Relaxed crystal structures

PbGeS2 (P21/c), relaxed in r2SCAN+rVV10:
{"group": "P2_1/c", "cell": {"a": 7.792, "b": 4.373, "c": 11.151, "beta": 87.11}, "sites": [["Pb", "4e", 0.6438, 0.1136, 0.1112], ["Ge", "4e", 0.1275, 0.1661, 0.1343], ["S", "4e", 0.8944, 0.5385, 0.1548], ["S", "4e", 0.3662, 0.5133, 0.1446]]}

PbGe3S4 (Pm), relaxed in r2SCAN+rVV10:
{"group": "Pm", "cell": {"a": 4.401, "b": 3.731, "c": 10.764, "beta": 90.17}, "sites": [["Pb", "1a", 0, 0, 0], ["Ge", "1a", 0.2403, 0, 0.5006], ["Ge", "1b", 0.5288, 0.5, 0.7297], ["Ge", "1b", 0.749, 0.5, 0.2502], ["S", "1a", 0.3978, 0, 0.2727], ["S", "1a", 0.8875, 0, 0.7442], ["S", "1b", 0.4408, 0.5, 0.9492], ["S", "1b", 0.8881, 0.5, 0.4629]]}
